Relaxed structures: amorphous Hf31Zr29La21Ti19 oxide

A learned potential made each cell by melting and quenching, and DFT then relaxed it at 0 K.

A cell of the glass, with its volume free (Hf11La8O68Ti7Zr10), relaxed in r2SCAN+rVV10:
104
Lattice="11.1463 0 0 0 11.1463 0 0 0 11.1463" pbc="T T T"
O 5.318 8.792 0.039
O 6.678 3.237 0.092
Hf 2.097 3.395 0.053
O 9.986 10.591 0.125
O 4.76 0.154 0.295
Hf 0.692 0.43 0.504
O 3.787 2.509 0.69
O 5.324 5.68 0.73
O 9.652 2.603 0.823
Zr 7.741 1.894 1.014
Ti 6.128 10.094 1.023
Hf 3.542 6.352 1.24
O 3.07 8.276 1.161
O 7.758 9.354 1.202
O 2.177 4.861 1.397
O 8.004 5.493 1.401
O 2.516 11.137 1.439
O 1.078 2.286 1.52
La 10.245 6.236 1.692
O 10.577 8.47 2.016
Zr 3.974 1.309 2.258
Hf 9.305 9.956 2.305
O 11.02 0.124 2.35
O 6.131 1.968 2.425
O 8.556 0.823 2.667
Hf 10.54 2.178 2.73
O 5.314 10.455 2.668
O 10.894 4.244 2.949
La 1.562 9.011 2.86
La 6.219 5.032 2.996
O 3.905 5.753 3.139
O 1.225 6.614 3.123
O 3.446 2.895 3.428
Zr 1.798 4.766 3.491
O 8.764 3.128 3.589
O 8.635 9.05 3.914
O 8.84 6.005 4.141
O 3.537 8.489 4.078
O 3.054 0.295 4.224
Zr 7.226 1.778 4.206
O 0.647 2.015 4.308
O 6.092 6.777 4.451
Ti 9.614 4.484 4.648
Zr 4.619 10.03 4.598
O 0.631 10.071 4.853
O 6.296 3.485 4.983
Zr 7.796 7.708 5.103
Ti 1.294 0.543 5.152
O 5.633 0.777 5.19
O 0.158 4.795 5.314
O 2.627 4.845 5.354
O 8.272 0.792 5.563
La 3.895 2.62 5.639
La 4.074 6.801 5.63
O 6.459 9.374 5.638
O 8.827 3.685 6.213
O 9.166 8.033 6.517
O 3.944 9.45 6.499
O 10.997 0.891 6.57
O 2.292 0.384 6.829
Ti 1.275 4.624 6.775
O 7.437 6.011 6.769
Zr 6.745 11.005 6.834
Hf 6.767 4.158 6.945
O 4.752 4.505 6.857
La 10.622 9.664 6.898
O 1.938 2.97 7.125
Zr 9.152 1.863 7.263
O 7.06 2.177 7.554
O 2.486 5.835 7.697
O 8.648 10.975 7.699
O 4.991 0.534 7.835
O 0.009 5.542 7.931
Ti 3.576 10.538 7.903
O 4.98 7.08 8.147
O 10.718 2.855 8.166
Hf 1.089 1.326 8.272
La 8.976 6.677 8.363
O 0.825 8.286 8.59
Hf 4.194 5.265 8.738
O 6.703 9.713 8.704
O 6.064 4.47 9.013
O 11.135 10.865 8.965
O 3.892 9.207 9.187
Ti 5.736 8.287 9.311
O 9.358 8.896 9.26
O 2.72 0.37 9.429
Zr 1.184 6.344 9.359
O 8.918 1.661 9.52
O 3.332 3.54 9.504
Zr 8.604 10.742 9.735
La 5.095 1.996 9.843
O 8.817 4.76 9.846
O 7.045 7.06 9.87
Ti 11.058 8.987 10.042
Hf 10.138 3.295 10.051
O 0.788 1.998 10.254
O 3.037 6.159 10.288
O 0.528 4.618 10.468
O 10.969 7.225 10.669
Hf 7.032 5.236 10.821
Hf 3.361 9.873 11.025
O 7.151 0.339 11.067
O 1.292 9.689 11.078

A cell of the glass, with its volume free (Hf11La6O65Ti7Zr10), relaxed in r2SCAN+rVV10:
99
Lattice="10.6764 0 0 0 10.6764 0 0 0 10.6764" pbc="T T T"
O 4.014 2.021 0.186
O 2.794 7.257 0.175
Ti 8.189 6.479 0.34
O 0.747 10.321 0.313
Hf 4.8 10.666 0.406
Ti 9.44 0.538 0.542
O 2.884 4.83 0.528
Ti 1.763 1.314 0.568
O 0.379 7.82 0.7
O 5.855 8.94 0.736
O 0.003 1.937 0.85
O 8.137 1.734 1.191
Zr 9.43 3.597 1.278
Zr 2.164 8.844 1.318
O 0.333 4.881 1.62
O 7.866 4.893 1.622
O 2.915 0.215 1.725
O 5.293 6.347 1.75
O 5.89 3.267 1.817
O 2.093 2.678 1.939
O 9.14 10.149 1.914
O 7.807 7.492 1.957
Hf 4.123 2.419 2.249
O 5.415 0.733 2.258
Ti 6.107 8.018 2.35
Hf 2.054 4.729 2.722
O 3.9 8.635 2.751
Hf 6.185 4.899 2.918
O 1.948 6.715 2.892
La 9.85 8.041 3.102
O 1.189 9.164 3.058
O 9.558 2.823 3.25
O 4.049 4.261 3.323
La 7.933 0.922 3.474
O 6.446 9.361 3.615
Zr 4.358 10.409 3.842
La 1.108 0.804 4.006
O 3.524 1.616 4.001
O 6.443 6.63 4.046
O 1.146 3.931 4.279
O 7.32 4.165 4.503
O 9.42 5.75 4.47
Zr 2.608 7.926 4.468
O 9.668 10.137 4.471
O 2.688 9.947 4.887
Hf 9.879 3.924 5.004
O 4.604 8.021 5.298
O 8.366 8.099 5.269
O 5.532 0.112 5.409
O 2.862 6.044 5.484
Zr 7.682 6.117 5.572
O 0.586 7.834 5.623
O 8.574 2.24 5.736
O 5.467 2.431 5.732
La 3.314 3.54 5.727
Hf 6.416 8.959 5.689
O 1.609 1.885 6.006
Ti 9.844 9.012 6.122
Ti 6.832 3.412 6.24
O 5.7 4.974 6.399
O 0.294 4.738 6.708
O 10.358 0.052 6.799
Hf 4.551 6.646 6.925
O 7.564 10.242 6.923
O 8.435 4.651 6.958
Hf 1.423 6.35 7.04
O 6.588 7.321 6.956
O 2.812 7.918 7.117
Zr 5.227 0.929 7.349
Zr 8.735 1.116 7.528
O 5.163 9.486 7.537
O 3.28 0.252 7.572
Zr 1.315 0.943 7.715
O 6.955 2.262 7.823
O 9.412 8.403 7.781
O 4.003 2.6 7.893
O 3.07 5.251 7.871
O 10.33 2.324 8.01
Ti 3.333 9.21 8.317
Hf 9.892 4.222 8.524
O 1.378 9.638 8.459
O 0.72 6.987 8.838
O 4.617 7.45 8.843
La 6.968 8.729 8.993
O 1.093 4.35 9.326
Hf 3.095 3.628 9.353
O 9.12 10.631 9.447
O 5.891 0.494 9.496
O 1.885 1.856 9.511
Hf 10.513 8.781 9.506
O 4.933 4.477 9.71
O 8.758 3.215 9.895
O 6.732 6.418 10.053
La 6.515 2.854 10.217
O 9.611 5.501 10.245
O 3.376 9.647 10.189
O 8.746 8.082 10.319
Zr 4.566 6.263 10.519
Zr 1.121 5.971 10.658

A cell of the glass, with its volume free (Hf11La8O66Ti6Zr10), relaxed in r2SCAN+rVV10:
101
Lattice="10.8995 0 0 0 10.8995 0 0 0 10.8995" pbc="T T T"
O 10.508 10.655 0.037
O 4.718 3.224 0.114
Hf 7.161 3.133 0.193
La 5.865 8.318 0.244
O 7.738 10.008 0.195
Ti 4.421 1.407 0.393
Hf 9.371 8.904 0.447
Hf 1.499 10.212 0.411
O 8.217 7.251 0.518
O 0.184 2.81 0.736
O 8.59 1.557 0.946
O 0.497 8.325 1.015
La 2.269 3.75 1.144
O 2.155 6.262 1.502
O 6.12 1.867 1.611
O 8.183 4.029 1.637
O 5.622 6.279 1.598
Zr 7.441 0.076 1.991
O 3.556 1.638 2.139
O 2.489 9.957 2.118
O 6.271 9.32 2.26
O 9.068 9.553 2.386
O 0.317 0.356 2.594
La 8.032 5.962 2.638
Zr 2.01 7.952 2.671
La 9.922 2.645 2.799
O 3.707 4.261 2.949
O 3.978 8.017 3.06
Zr 4.697 6.074 3.244
Zr 4.996 2.652 3.299
O 1.355 3.085 3.321
Zr 2.082 0.818 3.48
O 5.853 0.483 3.678
O 8.544 0.729 3.814
O 6.1 4.543 3.79
O 9.822 4.71 3.877
Zr 5.304 9.327 4.01
O 6.269 7.339 4.147
O 0.837 8.742 4.081
Zr 10.134 10.061 4.064
O 2.324 6.214 4.19
O 3.413 10.417 4.529
Ti 2.345 4.261 4.58
O 9.348 8.005 4.641
O 3.212 2.214 4.677
O 0.545 0.727 5.031
Hf 7.083 0.908 5.25
O 5.689 2.458 5.17
O 7.054 9.61 5.241
O 7.943 5.766 5.273
Ti 7.754 7.681 5.324
O 8.039 2.808 5.603
O 3.907 4.356 5.717
O 1.005 4.504 5.822
Hf 9.552 4.452 5.824
Hf 6.391 4.427 5.903
La 0.859 7.191 5.925
O 4.55 8.605 5.939
Ti 3.464 10.13 6.311
O 9.852 10.13 6.349
Hf 4.016 2.406 6.56
O 4.929 0.48 6.684
O 1.886 9.232 6.766
O 10.158 2.7 6.937
O 5.649 6.014 6.944
Zr 0.168 0.859 7.007
O 2.396 0.914 7.049
O 10.2 5.9 7.124
O 7.726 7.807 7.193
O 7.371 0.609 7.259
O 8.018 4.466 7.4
O 5.787 3.162 7.501
Hf 5.593 7.909 7.579
Hf 8.071 2.509 7.932
Zr 8.615 9.733 7.963
O 2.862 3.209 8.062
O 4.095 9.503 8.233
La 0.836 4.379 8.354
O 1.751 7.176 8.398
O 9.498 0.677 8.546
Ti 2.401 8.903 8.605
Hf 5.745 0.288 8.685
O 6.648 9.367 8.721
Ti 2.403 1.398 8.951
O 0.702 2.089 9.001
La 4.708 4.777 9.082
La 8.592 6.086 9.135
O 1.515 10.489 9.076
O 4.22 1.483 9.157
O 4.998 7.132 9.275
O 9.527 8.579 9.257
O 6.909 1.72 9.527
O 8.965 3.24 9.639
O 6.806 4.785 10.04
O 2.45 5.067 10.04
O 10.708 5.83 10.073
Hf 10.033 1.656 10.418
O 2.593 8.627 10.493
Zr 1.46 6.776 10.55
O 5.173 10.739 10.759
O 2.47 1.145 10.898

A cell of the glass, with its volume free (Hf10La8O66Ti7Zr10), relaxed in r2SCAN+rVV10:
101
Lattice="11.1326 0 0 0 11.1326 0 0 0 11.1326" pbc="T T T"
Ti 9.508 3.858 0.114
O 8.713 9.613 0.128
La 9.804 0.552 0.486
Ti 0.537 5.83 0.695
La 6.786 6.023 0.697
O 4.747 1.779 0.843
Hf 2.937 0.811 0.885
O 2.544 2.91 1.28
Hf 9.9 8.242 1.279
Hf 6.782 9.504 1.359
O 0.822 1.103 1.451
Hf 4.343 3.764 1.501
O 0.789 7.482 1.511
O 9.638 5.957 1.576
O 5.58 7.836 1.634
O 11.09 9.88 1.58
O 7.645 0.253 1.8
O 10.066 2.99 1.782
O 6.456 3.58 1.88
Ti 0.871 2.961 2.133
O 1.108 4.905 2.136
O 5.173 10.571 2.065
O 8.096 8.086 2.161
Hf 6.064 1.337 2.434
O 2.661 0.154 2.849
O 4.377 5.221 2.903
Ti 0.706 10.828 2.997
O 6.872 6.018 3.135
O 3.326 8.145 3.113
O 4.644 2.729 3.362
Hf 5.014 7.085 3.412
O 10.242 8.044 3.416
Zr 8.865 6.385 3.48
Zr 4.054 9.961 3.737
O 0.985 2.525 3.825
La 1.29 6.905 3.814
O 10.342 0.09 3.922
O 7.426 2.081 3.931
Zr 6.241 4.158 3.969
O 5.444 0.451 4.268
O 1.146 9.509 4.252
La 9.739 2.72 4.466
O 10.513 5.416 4.461
O 5.602 8.722 4.465
O 8.135 4.623 4.81
Zr 10.14 9.242 5.135
Zr 7.218 0.495 5.326
La 3.643 1.96 5.308
O 8.765 7.345 5.338
O 5.391 5.969 5.418
O 8.146 9.877 5.438
O 3.249 10.555 5.531
O 2.981 7.5 5.689
O 5.614 3.346 5.761
O 2.706 4.487 5.965
O 0.274 7.907 5.974
O 8.881 1.304 6.192
Zr 9.563 5.632 6.29
Hf 1.934 9.225 6.314
La 6.747 7.943 6.397
Ti 3.548 5.95 6.511
O 10.041 3.64 6.728
O 5.968 0.837 6.848
O 0.378 10.479 6.767
Hf 6.251 4.412 7.298
O 2.609 1.848 7.535
O 7.808 5.786 7.466
Zr 9.254 2.061 8.001
La 1.045 4.197 8.006
O 4.927 5.759 7.994
O 10.541 5.947 8.002
O 2.417 6.182 7.985
O 7.516 3.033 8.091
O 8.73 8.373 8.092
O 5.998 9.307 8.166
O 2.579 9.766 8.265
O 0.053 1.97 8.447
Zr 1.131 0.281 8.491
Ti 6.283 1.45 8.465
O 5.174 3.046 8.485
O 7.923 0.469 8.88
Ti 3.507 2.236 9.043
Zr 9.049 6.649 9.242
O 4.795 0.694 9.265
O 2.871 3.899 9.432
Zr 7.701 9.51 9.364
Hf 4.452 9.731 9.47
Hf 3.633 5.876 9.646
O 3.884 7.857 9.855
O 0.127 10.502 9.886
O 2.31 1.261 10.088
O 7.474 7.552 10.221
O 9.225 2.407 10.263
O 8.362 5.013 10.358
O 11.064 4.416 10.604
O 10.433 7.374 10.586
La 1.567 8.6 10.571
O 1.938 6.186 10.724
O 6.085 9.864 10.675
O 4.775 5.037 11.114
O 3.192 10.168 11.105

A cell of the glass, with its volume free (Hf11La6O63Ti6Zr10), relaxed in r2SCAN+rVV10:
96
Lattice="10.758 0 0 0 10.758 0 0 0 10.758" pbc="T T T"
O 9.549 4.41 0.173
O 4.638 7.759 0.165
O 5.605 5.289 0.434
O 10.36 9.522 0.487
O 7.261 3.245 0.589
O 4.465 10.521 0.564
O 1.209 5.959 0.872
O 0.536 2.356 0.953
Ti 9.06 2.747 0.998
Hf 3.257 6.406 0.976
Hf 5.147 3.579 1.406
O 3.24 4.374 1.432
Hf 0.59 7.992 1.488
O 8.029 8.68 1.484
O 6.427 1.039 1.605
Zr 6.357 7.305 1.624
O 9.278 0.874 1.684
O 7.906 5.82 1.833
Ti 7.832 10.523 1.777
O 3.846 2.121 2.397
Hf 1.863 3.008 2.355
O 2.388 7.518 2.407
O 4.635 6.557 2.475
Zr 4.751 0.242 2.561
O 5.7 9.08 2.705
O 8.932 3.237 2.784
O 10.189 7.008 2.858
O 0.539 9.264 3.096
O 0.509 4.253 3.223
O 3.232 9.919 3.235
Zr 9.268 5.219 3.316
O 5.61 3.983 3.405
O 1.182 1.389 3.558
O 7.88 10.483 3.637
O 6.774 6.986 3.77
Hf 3.876 7.939 3.795
La 9.623 1.417 4.27
O 2.731 3.533 4.309
O 5.06 1.185 4.507
Ti 4.491 2.932 4.456
Zr 1.77 10.458 4.49
Hf 0.05 7.981 4.623
Zr 6.993 8.841 4.579
O 8.131 4.918 4.976
Hf 6.063 5.488 4.967
O 2.103 8.209 5.018
Ti 1.138 4.38 5.087
O 10.707 5.922 5.12
O 4.211 6.348 5.058
O 5.028 8.954 5.213
O 8.875 8.147 5.305
O 10.705 10.068 5.426
O 0.201 3.114 5.893
O 5.241 3.741 5.932
O 2.762 0.122 6.182
O 7.236 9.822 6.344
O 8.994 0.941 6.5
O 2.05 4.847 6.64
O 6.622 6.61 6.554
La 5.236 0.049 6.691
La 9.019 6.149 6.937
Hf 9.198 9.671 6.882
La 3.043 7.101 6.98
O 10.684 8.025 7.098
O 2.902 2.452 7.526
Ti 1.299 3.488 7.809
La 8.744 2.553 8.023
Zr 2.213 0.626 8.097
O 10.332 4.445 8.204
O 8.116 8.201 8.207
O 2.177 9.171 8.221
O 4.863 8.65 8.29
O 0.534 1.746 8.432
O 6.429 1.769 8.379
La 4.704 3.695 8.366
O 4.561 5.936 8.377
Zr 6.153 7.161 8.475
O 7.427 4.971 8.646
O 1.398 6.618 8.671
O 4.202 0.326 8.831
Ti 0.669 8.269 8.823
O 10.022 9.886 8.82
O 1.935 4.129 9.378
Hf 0.399 5.333 9.953
Zr 3.588 9.283 9.979
O 1.923 0.129 10.113
O 9.16 1.78 10.087
O 10.105 7.204 10.066
Hf 8.656 8.742 10.148
Zr 5.837 0.923 10.15
O 7.209 7.181 10.346
O 7.43 10.359 10.413
O 4.776 2.598 10.474
Zr 0.061 0.651 10.567
Hf 7.624 5.124 10.645
O 2.006 8.2 10.675

A cell of the glass, with its volume free (Hf10La8O64Ti6Zr10), relaxed in r2SCAN+rVV10:
98
Lattice="10.8443 0 0 0 10.8443 0 0 0 10.8443" pbc="T T T"
O 3.714 9.771 0.04
Ti 3.281 8 0.201
Zr 0.906 0.592 0.256
O 7.082 3.703 0.27
O 1.494 7.36 0.635
O 4.121 2.612 0.817
Zr 8.33 0.487 0.978
O 10.064 10.099 1.141
O 7.566 9.199 1.305
O 1.503 2.241 1.352
Zr 2.686 4.032 1.423
Zr 8.646 4.25 1.409
O 4.5 7.646 1.416
O 6.323 1.056 1.498
O 0.397 5.045 1.466
O 9.626 7.281 1.559
O 9.119 2.27 1.67
O 7.31 5.797 2.027
La 5.053 9.909 2.086
O 1.5 10.694 2.11
O 4.601 4.556 2.243
Ti 0.874 6.568 2.446
Hf 5.231 2.627 2.534
O 2.512 5.961 2.569
Hf 7.943 7.659 2.721
Ti 1.972 1.488 3.027
O 7.156 3.241 2.992
O 8.566 0.193 3.098
O 3.972 1.089 3.187
Hf 10.566 10.186 3.205
O 2.351 3.25 3.421
O 9.36 4.119 3.584
O 0.938 8.461 3.578
O 0.111 1.521 3.679
Hf 8.804 2.111 3.73
O 6.578 8.842 3.789
O 9.199 8.753 3.859
Zr 6.86 4.883 4.225
O 0.544 5.885 4.325
O 3.945 9.342 4.27
O 8.095 6.446 4.391
O 5.018 3.285 4.562
La 3.372 5.031 4.587
O 5.427 6.243 4.559
O 1.889 0.172 4.844
O 7.225 1.389 4.97
Zr 2.112 8.954 5.11
Zr 7.884 10.148 5.126
Hf 10.594 4.266 5.199
Hf 5.266 8.164 5.25
O 9.958 10.681 5.235
La 4.509 1.062 5.625
O 9.525 2.482 5.7
O 3.191 7.303 5.673
La 9.718 7.377 5.71
Hf 0.499 1.217 5.953
O 1.245 3.201 6.01
O 5.879 10.068 5.974
O 7.251 4.075 6.067
O 7.984 8.615 6.418
O 0.574 8.742 6.503
Ti 7.652 2.219 6.648
O 9.779 5.224 6.717
O 3.973 5.076 7.079
O 8.032 0.415 7.196
O 2.733 1.159 7.197
O 5.356 7.677 7.214
O 5.905 2.426 7.375
Ti 5.691 4.342 7.608
Hf 3.511 7.045 7.75
O 2.79 9.035 7.686
O 0.004 0.789 7.81
O 8.58 2.622 8.326
La 6.699 9.31 8.31
La 2.314 3.369 8.411
Zr 9.043 4.543 8.544
O 7.038 5.217 8.477
Zr 0.622 8.583 8.492
O 1.669 6.775 8.617
O 4.99 0.095 8.693
Ti 9.276 0.627 8.731
Hf 3.063 10.737 8.797
O 0.259 4.299 8.858
O 9.527 9.578 9.013
O 4.87 3.976 9.184
O 10.213 7.202 9.42
O 4.188 7.144 9.672
O 2.297 1.464 9.814
O 1.373 9.85 9.818
O 7.595 0.297 9.923
La 5.745 1.947 10.03
O 7.365 7.626 10.03
Hf 0.57 5.738 10.305
O 9.972 1.217 10.359
O 2.39 4.756 10.429
O 9.342 5.035 10.497
Zr 9.027 8.345 10.742
La 5.885 5.775 10.826
